Relaxed surfaces of Ta2TiO6 (P42/mnm)

Miller indices refer to the conventional cell with roughly a = 4.8 Å, c = 9.0 Å. A slab's termination, or an adsorbate's site, needn't be the most stable one. Unless it was free, the lattice is the bulk crystal's, which may come from another functional.

A (110) slab (96 O, 32 Ta and 16 Ti atoms), relaxed in r2SCAN:
144
Lattice="11.3154 0 0 -3.1955 10.8661 0 0 0 27.8581" pbc="T T F"
O 0.001 0.003 7.512
O 8.892 1.838 7.543
O 6.5 3.629 7.528
O 4.061 5.436 7.512
O 1.637 7.271 7.543
O -0.755 9.062 7.528
O 2.502 0.718 8.625
Ta 10.09 0.934 8.632
O -0.047 2.625 8.642
O 4.096 2.844 8.625
Ta 5.329 4.497 8.645
O 1.551 4.756 8.641
O 6.562 6.151 8.625
Ta 2.834 6.367 8.632
O 4.013 8.058 8.642
O 8.156 8.277 8.625
Ta -1.926 9.93 8.645
O 5.611 10.189 8.641
O 6.407 1.011 8.713
Ti 7.699 2.723 8.686
O 8.973 4.443 8.723
O -0.848 6.444 8.713
Ti 0.444 8.156 8.686
O 1.717 9.876 8.723
Ti 2.029 2.735 8.889
Ti 6.089 8.168 8.889
Ta 4.419 0.941 9.095
Ta -0.361 4.524 9.129
Ta 8.479 6.374 9.095
Ta 3.699 9.957 9.129
O 0.013 0.046 10.085
O 8.948 1.762 10.145
O 6.417 3.662 10.127
O 4.073 5.479 10.085
O 1.692 7.195 10.145
O -0.839 9.095 10.127
O 2.019 2.735 10.769
O 6.079 8.168 10.769
O 4.446 0.919 10.922
O 8.506 6.352 10.922
O -0.4 4.554 10.961
O 3.66 9.987 10.961
Ti 0.042 0.059 12.04
Ti 4.102 5.492 12.04
O 2.161 0.163 12.146
Ta 8.921 1.757 12.131
O 4.452 3.384 12.143
O 6.221 5.596 12.146
Ta 1.666 7.19 12.131
O 8.512 8.817 12.143
O 6.904 1.666 12.183
O -0.464 2.12 12.18
Ta 6.419 3.637 12.201
O 8.462 3.739 12.186
O 1.981 5.237 12.175
O -0.351 7.099 12.183
O 3.596 7.553 12.18
Ta -0.836 9.07 12.201
O 1.206 9.172 12.186
O 6.041 10.67 12.175
Ta 3.069 1.927 12.317
Ta 0.971 3.497 12.342
Ta 7.129 7.36 12.317
Ta 5.031 8.93 12.342
Ti 5.595 0.02 12.449
Ti 9.655 5.453 12.449
O 4.447 0.946 13.678
O -0.331 4.51 13.705
O 8.507 6.379 13.678
O 3.729 9.943 13.705
O 2.017 2.697 13.876
O 6.077 8.13 13.876
O 0.036 0.022 13.982
O 4.096 5.455 13.982
O 8.921 1.773 14.18
O 6.443 3.642 14.153
O 1.666 7.206 14.18
O -0.812 9.075 14.153
Ti 7.773 2.698 15.409
Ti 0.517 8.132 15.409
Ta 10.299 0.791 15.541
Ta 5.142 4.655 15.516
Ta 3.043 6.224 15.541
Ta -2.114 10.088 15.516
O 2.516 0.598 15.678
Ta 4.447 0.961 15.727
O 6.464 1.053 15.675
O -0.108 2.556 15.712
O 4.132 2.915 15.683
O 8.966 4.413 15.672
Ta -0.307 4.515 15.657
O 1.66 4.767 15.716
O 6.576 6.031 15.678
Ta 8.507 6.394 15.727
O -0.792 6.486 15.675
O 3.952 7.989 15.712
O 8.192 8.348 15.683
O 1.711 9.846 15.672
Ta 3.753 9.948 15.657
O 5.72 10.2 15.716
Ti 2.011 2.66 15.818
Ti 6.071 8.093 15.818
O 8.922 1.799 16.936
O 6.513 3.598 16.897
O 1.666 7.233 16.936
O -0.743 9.031 16.897
O 4.094 5.417 17.089
O -3.161 10.85 17.089
O 4.421 0.956 17.713
O -0.304 4.49 17.731
O 8.48 6.389 17.713
O 3.756 9.923 17.731
O 2.039 2.673 17.773
O 6.099 8.106 17.773
Ta 6.474 3.628 18.729
Ta -0.782 9.061 18.729
Ta 8.949 1.778 18.764
Ta 1.694 7.211 18.763
Ti 4.083 5.416 18.969
Ti -3.172 10.849 18.969
O 6.961 1.708 19.145
O 8.455 3.709 19.135
O -0.295 7.141 19.145
O 1.2 9.142 19.135
O 2.099 0.094 19.216
Ta 3.279 1.785 19.226
O -0.45 2.001 19.233
O 4.562 3.395 19.217
Ta 0.783 3.655 19.213
O 2.016 5.308 19.233
Ti -1.587 5.428 19.172
O 6.159 5.527 19.216
Ta 7.338 7.218 19.226
O 3.61 7.434 19.233
O 8.622 8.828 19.217
Ta 4.843 9.088 19.213
O 6.076 10.741 19.233
Ti 2.473 10.861 19.172
O 4.476 0.881 20.315
O 2.051 2.716 20.346
O -0.388 4.523 20.33
O 8.536 6.314 20.315
O 6.111 8.149 20.346
O 3.672 9.956 20.33

A (100) slab (72 O, 24 Ta and 12 Ti atoms), relaxed in r2SCAN:
108
Lattice="9.5874 0 0 -4.781 9.0642 0 0 0 28.8645" pbc="T T F"
O 0.597 1.615 7.453
O 5.391 1.615 7.453
O 0.556 4.529 7.542
O 5.35 4.529 7.542
O 0.602 7.446 7.452
O 5.395 7.446 7.452
Ti -4.754 9.063 8.301
Ti 0.04 9.063 8.301
Ta 0.113 2.989 8.627
Ta 4.907 2.989 8.627
Ta 0.117 6.072 8.626
Ta 4.911 6.072 8.626
O 3.705 1.574 9.322
O 8.499 1.574 9.322
O -1.081 7.486 9.324
O 3.712 7.486 9.324
O -1.071 4.532 9.403
O 3.723 4.532 9.403
O -3.481 9.063 9.756
O 1.313 9.063 9.756
O 1.437 2.976 9.903
O 6.231 2.976 9.903
O 1.44 6.086 9.903
O 6.234 6.086 9.903
Ta 2.442 1.293 10.855
Ta 7.236 1.293 10.855
Ta -2.343 7.767 10.856
Ta 2.45 7.767 10.856
Ti -2.337 4.53 10.951
Ti 2.457 4.53 10.951
O -1.325 2.954 11.811
O 3.468 2.954 11.811
O -1.326 6.105 11.817
O 3.468 6.105 11.817
O -1.149 9.062 11.873
O 3.645 9.062 11.873
O 1.092 1.63 12.283
O 5.886 1.63 12.283
O 1.001 4.532 12.312
O 5.795 4.532 12.312
O -3.696 7.429 12.282
O 1.097 7.429 12.282
Ta 0.01 2.951 13.206
Ta 4.803 2.951 13.206
Ta 0.013 6.111 13.207
Ta 4.807 6.111 13.207
Ti -4.603 9.063 13.222
Ti 0.191 9.063 13.222
O 3.935 1.535 14.233
O 8.729 1.535 14.233
O -0.799 4.531 14.182
O 3.995 4.531 14.182
O -0.85 7.529 14.237
O 3.944 7.529 14.237
O 1.541 2.997 14.628
O 6.335 2.997 14.628
O 1.544 6.067 14.631
O 6.338 6.067 14.631
O -3.189 9.063 14.683
O 1.604 9.063 14.683
Ti -2.213 4.531 15.643
Ti 2.581 4.531 15.643
Ta 2.404 1.579 15.658
Ta 7.198 1.579 15.658
Ta -2.381 7.483 15.658
Ta 2.413 7.483 15.658
O 3.392 0 16.553
O 8.185 0 16.553
O -1.306 2.897 16.583
O 3.488 2.897 16.583
O -1.298 6.163 16.582
O 3.495 6.163 16.582
O 1.065 1.573 17.047
O 5.858 1.573 17.047
O 1.241 4.529 16.991
O 6.035 4.53 16.991
O -3.716 7.486 17.054
O 1.078 7.486 17.054
Ti -4.728 9.062 17.913
Ti 0.066 9.062 17.913
Ta 0.047 3.235 18.008
Ta 4.841 3.235 18.008
Ta 0.052 5.825 18.009
Ta 4.846 5.825 18.009
O 3.831 1.554 18.962
O 8.624 1.554 18.962
O -0.954 7.508 18.961
O 3.84 7.508 18.961
O -1.09 4.531 19.109
O 3.703 4.531 19.109
O 1.32 0 19.462
O 6.113 0 19.462
O 1.309 2.954 19.54
O 6.103 2.954 19.54
O 1.314 6.106 19.542
O 6.108 6.106 19.542
Ta 2.507 1.54 20.238
Ta 7.301 1.54 20.238
Ta -2.278 7.521 20.238
Ta 2.516 7.521 20.238
Ti -2.363 4.531 20.564
Ti 2.43 4.531 20.564
O -1.834 9.062 21.322
O 2.96 9.062 21.322
O 2.992 2.914 21.412
O 7.786 2.914 21.412
O -1.793 6.147 21.411
O 3.001 6.147 21.411
